Relaxed crystal structures

CsBiO2 (C2/c), relaxed in r2SCANh:
{"group": "C2/c", "cell": {"a": 8.291, "b": 9.394, "c": 5.95, "beta": 122.67}, "sites": [["Cs", "4e", 0, 0.1415, 0.25], ["Bi", "4e", 0, 0.587, 0.25], ["O", "8f", 0.1743, 0.4475, 0.2075]]}

CsLuO2 (P63/mmc), relaxed in r2SCANh:
{"group": "P6_3/mmc", "cell": {"a": 3.46, "c": 13.576}, "sites": [["Cs", "2d", "1/3", "2/3", 0.75], ["Lu", "2a", 0, 0, 0], ["O", "4f", "1/3", "2/3", 0.0812]]}

LuAgO2 (R-3m), relaxed in r2SCANh:
{"group": "R-3m", "cell": {"a": 3.401, "c": 18.671}, "sites": [["Ag", "3a", 0, 0, 0], ["Lu", "3b", 0, 0, 0.5], ["O", "6c", 0, 0, 0.1105]]}

LuAuO2 (R-3m), relaxed in r2SCANh:
{"group": "R-3m", "cell": {"a": 3.448, "c": 18.176}, "sites": [["Au", "3a", 0, 0, 0], ["Lu", "3b", 0, 0, 0.5], ["O", "6c", 0, 0, 0.1114]]}

LuAuO2 (R-3m), relaxed in r2SCAN:
{"group": "R-3m", "cell": {"a": 3.446, "c": 18.22}, "sites": [["Au", "3a", 0, 0, 0], ["Lu", "3b", 0, 0, 0.5], ["O", "6c", 0, 0, 0.1114]]}

TlLuO2 (R-3m), relaxed in r2SCANh:
{"group": "R-3m", "cell": {"a": 3.393, "c": 19.357}, "sites": [["Tl", "3a", 0, 0, 0], ["Lu", "3b", 0, 0, 0.5], ["O", "6c", 0, 0, 0.2236]]}

LuO(OH) (P21/m), relaxed in r2SCANh:
{"group": "P2_1/m", "cell": {"a": 5.826, "b": 3.54, "c": 4.242, "beta": 109.37}, "sites": [["Lu", "2e", 0.1882, 0.75, 0.3331], ["O", "2e", 0.0539, 0.75, 0.7677], ["O", "2e", 0.5621, 0.75, 0.7491], ["H", "2e", 0.5795, 0.75, 0.9817]]}

LuO(OH) (R-3m), relaxed in r2SCANh:
{"group": "R-3m", "cell": {"a": 3.595, "c": 23.703}, "sites": [["Lu", "6c", 0, 0, 0.3937], ["O", "6c", 0, 0, 0.2984], ["O", "6c", 0, 0, 0.1147], ["H", "6c", 0, 0, 0.1552]]}

YAuO2 (R-3m), relaxed in r2SCANh:
{"group": "R-3m", "cell": {"a": 3.549, "c": 18.055}, "sites": [["Au", "3a", 0, 0, 0], ["Y", "3b", 0, 0, 0.5], ["O", "6c", 0, 0, 0.1116]]}

CaHgO2 (R-3m), relaxed in r2SCANh:
{"group": "R-3m", "cell": {"a": 3.571, "c": 18.661}, "sites": [["Hg", "3a", 0, 0, 0], ["Ca", "3b", 0, 0, 0.5], ["O", "6c", 0, 0, 0.1049]]}

AuScO2 (R-3m), relaxed in r2SCANh:
{"group": "R-3m", "cell": {"a": 3.234, "c": 18.2}, "sites": [["Au", "3a", 0, 0, 0], ["Sc", "3b", 0, 0, 0.5], ["O", "6c", 0, 0, 0.112]]}

PbBeO2 (P3121), relaxed in r2SCANh:
{"group": "P3_121", "cell": {"a": 5.308, "c": 6.066}, "sites": [["Be", "3a", 0.4441, 0, "1/3"], ["Pb", "3b", 0.3474, 0, "5/6"], ["O", "6c", 0.4407, 0.2685, 0.2]]}

CsLuO2 (R-3m), relaxed in r2SCANh:
{"group": "R-3m", "cell": {"a": 3.459, "c": 20.41}, "sites": [["Cs", "3a", 0, 0, 0], ["Lu", "3b", 0, 0, 0.5], ["O", "6c", 0, 0, 0.2207]]}

LuAgO2 (P63/mmc), relaxed in r2SCANh:
{"group": "P6_3/mmc", "cell": {"a": 3.401, "c": 12.446}, "sites": [["Ag", "2c", "1/3", "2/3", 0.25], ["Lu", "2a", 0, 0, 0], ["O", "4f", "1/3", "2/3", 0.0842]]}

CsLuO2 (R3m), relaxed in r2SCANh:
{"group": "R3m", "cell": {"a": 3.452, "c": 20.553}, "sites": [["Cs", "3a", 0, 0, 0.168], ["Lu", "3a", 0, 0, -0.0012], ["O", "3a", 0, 0, 0.385], ["O", "3a", 0, 0, 0.6104]]}

CsLuO2 (I-42d), relaxed in r2SCANh:
{"group": "I-42d", "cell": {"a": 6.297, "c": 9.108}, "sites": [["Lu", "4a", 0, 0, 0], ["Cs", "4b", 0, 0, 0.5], ["O", "8d", 0.119, 0.25, 0.125]]}
